Relaxed structures: Im-3m Na(100) on I-42d AgGaS2(101)

4 cells of Na(100) on 2 of AgGaS2(101), with [01-1] along [010]; the film is strained by −0.3% and −3.1% in the plane and +2.9% along its normal. The learned potential PET-MAD placed the film on the substrate, for up to three pairs of terminations. DFT then relaxed up to 6 Å on each side of the interface, with the rest of the substrate held and the rest of the film rigid, and the same atoms of each slab alone.

The interface (Ag20Ga20Na24S40), relaxed in r2SCAN+rVV10:
104
Lattice="5.7346 0 0 0 11.8003 0 0 0 50.4" pbc="T T F"
S 0.87 5.686 7.493
S 3.737 11.586 7.493
Ag 2.686 4.28 7.953
Ag 5.554 10.181 7.953
Ag 5.454 1.109 8.737
Ag 2.586 7.009 8.737
S 4.417 3.369 9.267
S 1.55 9.27 9.267
Ga 0.081 5.209 9.531
Ga 2.948 11.109 9.531
S 1.679 1.091 10.258
S 4.546 6.991 10.258
Ga 2.863 2.936 10.911
Ga 5.731 8.836 10.911
S 1.426 4.65 11.327
S 4.293 10.55 11.327
Ag 0.019 0.664 12.132
Ag 2.886 6.564 12.132
S 4.084 2.476 12.774
S 1.216 8.376 12.774
Ag 0 4.3 13.401
Ag 2.867 10.2 13.401
S 1.434 0.329 14.217
S 4.301 6.229 14.217
Ga 2.867 2.046 14.654
Ga 0 7.947 14.654
S 1.651 3.87 15.28
S 4.518 9.77 15.28
Ga 2.867 5.693 15.907
Ga 0 11.593 15.907
S 4.301 1.511 16.344
S 1.434 7.411 16.344
Ag 0 3.44 17.16
Ag 2.867 9.34 17.16
S 4.084 5.263 17.786
S 1.216 11.163 17.786
Ag 2.867 1.186 18.413
Ag 0 7.087 18.413
S 1.434 3.115 19.229
S 4.301 9.015 19.229
Ga 2.867 4.833 19.666
Ga 0 10.733 19.666
S 4.518 0.756 20.292
S 1.651 6.657 20.292
Ga 0 2.58 20.919
Ga 2.867 8.48 20.919
S 4.301 4.298 21.356
S 1.434 10.198 21.356
Ag 2.867 0.326 22.172
Ag 0 6.227 22.172
S 1.216 2.15 22.798
S 4.084 8.05 22.798
Ag 2.867 3.973 23.425
Ag 0 9.873 23.425
S 4.301 0.002 24.241
S 1.434 5.902 24.241
Ga 0 1.72 24.678
Ga 2.867 7.62 24.678
S 4.518 3.543 25.304
S 1.651 9.443 25.304
Ga 0 5.367 25.931
Ga 2.867 11.267 25.931
S 4.34 7.109 26.308
S 1.427 1.188 26.357
Ag 2.695 3.252 27.081
Ag 0.12 9.001 27.278
S 4.16 10.846 27.758
S 1.1 5.052 27.91
Ag 5.622 1.066 28.39
Ag 3.721 7.476 28.623
S 3.966 2.804 29.236
S 1.553 8.668 29.31
Ga 5.462 4.385 29.643
Ga 2.941 10.459 29.639
S 1.65 0.441 30.149
Na 2.013 5.988 30.393
S 4.688 6.392 30.661
Ga 2.787 2.213 31.354
S 4.349 10.137 31.443
Na 5.267 1.125 31.537
S 0.973 3.735 31.486
Ga 0.428 8.394 31.481
Na 1.814 10.929 32.62
Na 3.418 7.884 32.812
Na 4.612 4.574 33.189
Na 1.651 2.362 34.254
Na 4.43 11.097 34.483
Na 0.811 8.091 34.657
Na 4.352 2.386 36.444
Na 1.384 5.144 36.372
Na 3.893 7.99 36.532
Na 1.443 11.2 36.479
Na 1.32 2.256 38.804
Na 4.188 5.206 38.804
Na 1.32 8.156 38.804
Na 4.188 11.106 38.804
Na 4.19 2.256 40.926
Na 1.322 5.206 40.926
Na 4.19 8.156 40.926
Na 1.322 11.106 40.926
Na 1.327 2.257 43.15
Na 4.194 5.207 43.15
Na 1.327 8.157 43.15
Na 4.194 11.107 43.15

The strained slab of Im-3m Na(100) alone (Na24), relaxed in r2SCAN+rVV10:
24
Lattice="5.7346 0 0 0 11.8003 0 0 0 24" pbc="T T F"
Na 4.153 2.26 6.374
Na 1.286 5.21 6.374
Na 4.153 8.16 6.374
Na 1.286 11.11 6.374
Na 1.284 2.26 8.617
Na 4.152 5.21 8.617
Na 1.284 8.16 8.617
Na 4.152 11.11 8.617
Na 4.151 2.26 10.816
Na 1.283 5.21 10.816
Na 4.151 8.16 10.816
Na 1.283 11.111 10.816
Na 1.283 2.261 13.065
Na 4.15 5.211 13.065
Na 1.283 8.161 13.065
Na 4.15 11.111 13.065
Na 4.152 2.261 15.187
Na 1.285 5.211 15.187
Na 4.152 8.161 15.187
Na 1.285 11.111 15.187
Na 1.289 2.262 17.411
Na 4.157 5.212 17.411
Na 1.289 8.162 17.411
Na 4.157 11.112 17.411
